Relaxed structures: Nb7Mo

One point defect at a time was put into Nb7Mo: Nb vacancy (site 1 of 4); Mo-on-Nb antisite (site 1 of 4); Nb vacancy (site 4 of 4). The perfect cell has 32 atoms. Its lattice was held, and the atoms relaxed.

A neutral Nb vacancy (site 1 of 4) in Nb7Mo (P4/mmm), 32-atom cell, relaxed in r2SCAN:
{"group": "I4/mmm", "cell": {"a": 6.546, "c": 26.372}, "sites": [["Mo", "4d", 0, 0.5, 0.25], ["Mo", "4e", 0, 0, 0.2504], ["Nb", "2b", 0, 0, 0.5], ["Nb", "4c", 0, 0.5, 0], ["Nb", "4e", 0, 0, 0.1271], ["Nb", "4e", 0, 0, 0.3732], ["Nb", "8g", 0, 0.5, 0.124], ["Nb", "16m", 0.2489, 0.2489, 0.062], ["Nb", "16m", 0.2499, 0.2499, 0.3102]]}

A neutral Nb vacancy (site 1 of 4) in Nb7Mo (P4/mmm), 32-atom cell, relaxed in PBEsol:
{"group": "I4/mmm", "cell": {"a": 6.488, "c": 26.112}, "sites": [["Mo", "4d", 0, 0.5, 0.25], ["Mo", "4e", 0, 0, 0.2502], ["Nb", "2b", 0, 0, 0.5], ["Nb", "4c", 0, 0.5, 0], ["Nb", "4e", 0, 0, 0.1266], ["Nb", "4e", 0, 0, 0.3733], ["Nb", "8g", 0, 0.5, 0.1243], ["Nb", "16m", 0.2488, 0.2488, 0.062], ["Nb", "16m", 0.25, 0.25, 0.1895]]}

A neutral Mo-on-Nb antisite (site 1 of 4) in Nb7Mo (P4/mmm), 32-atom cell, relaxed in r2SCAN:
{"group": "I4/mmm", "cell": {"a": 6.546, "c": 26.372}, "sites": [["Mo", "2a", 0, 0, 0], ["Mo", "4d", 0, 0.5, 0.25], ["Mo", "4e", 0, 0, 0.2503], ["Nb", "2b", 0, 0, 0.5], ["Nb", "4c", 0, 0.5, 0], ["Nb", "4e", 0, 0, 0.1259], ["Nb", "4e", 0, 0, 0.3748], ["Nb", "8g", 0, 0.5, 0.1254], ["Nb", "16m", 0.2473, 0.2473, 0.0624], ["Nb", "16m", 0.2497, 0.2497, 0.3098]]}

A neutral Mo-on-Nb antisite (site 1 of 4) in Nb7Mo (P4/mmm), 32-atom cell, relaxed in PBEsol:
{"group": "I4/mmm", "cell": {"a": 6.488, "c": 26.112}, "sites": [["Mo", "2a", 0, 0, 0], ["Mo", "4d", 0, 0.5, 0.25], ["Mo", "4e", 0, 0, 0.2503], ["Nb", "2b", 0, 0, 0.5], ["Nb", "4c", 0, 0.5, 0], ["Nb", "4e", 0, 0, 0.1258], ["Nb", "4e", 0, 0, 0.3747], ["Nb", "8g", 0, 0.5, 0.1255], ["Nb", "16m", 0.2477, 0.2477, 0.0624], ["Nb", "16m", 0.2497, 0.2497, 0.3101]]}

A neutral Nb vacancy (site 4 of 4) in Nb7Mo (P4/mmm), 32-atom cell, relaxed in r2SCAN (doubtful: the result may have an error that comes from the set-up or the analysis):
{"group": "I4mm", "cell": {"a": 6.546, "c": 26.372}, "sites": [["Mo", "8c", 0.2492, 0.2492, 0.9992], ["Nb", "2a", 0, 0, 0.0606], ["Nb", "2a", 0, 0, 0.1869], ["Nb", "2a", 0, 0, 0.3111], ["Nb", "2a", 0, 0, 0.557], ["Nb", "2a", 0, 0, 0.6873], ["Nb", "2a", 0, 0, 0.8125], ["Nb", "2a", 0, 0, 0.9399], ["Nb", "4b", 0, 0.5, 0.0583], ["Nb", "4b", 0, 0.5, 0.1861], ["Nb", "4b", 0, 0.5, 0.3159], ["Nb", "4b", 0, 0.5, 0.4411], ["Nb", "8c", 0.2463, 0.2463, 0.3776], ["Nb", "8c", 0.2491, 0.2491, 0.7507], ["Nb", "8c", 0.2499, 0.2499, 0.123]]}

A neutral Nb vacancy (site 4 of 4) in Nb7Mo (P4/mmm), 32-atom cell, relaxed in PBEsol (doubtful: the result may have an error that comes from the set-up or the analysis):
{"group": "I4mm", "cell": {"a": 6.488, "c": 26.112}, "sites": [["Mo", "8c", 0.2493, 0.2493, 0.9992], ["Nb", "2a", 0, 0, 0.0606], ["Nb", "2a", 0, 0, 0.187], ["Nb", "2a", 0, 0, 0.3117], ["Nb", "2a", 0, 0, 0.5575], ["Nb", "2a", 0, 0, 0.6869], ["Nb", "2a", 0, 0, 0.8124], ["Nb", "2a", 0, 0, 0.9396], ["Nb", "4b", 0, 0.5, 0.0587], ["Nb", "4b", 0, 0.5, 0.1863], ["Nb", "4b", 0, 0.5, 0.3155], ["Nb", "4b", 0, 0.5, 0.4408], ["Nb", "8c", 0.2468, 0.2468, 0.3775], ["Nb", "8c", 0.2493, 0.2493, 0.7507], ["Nb", "8c", 0.2498, 0.2498, 0.6231]]}
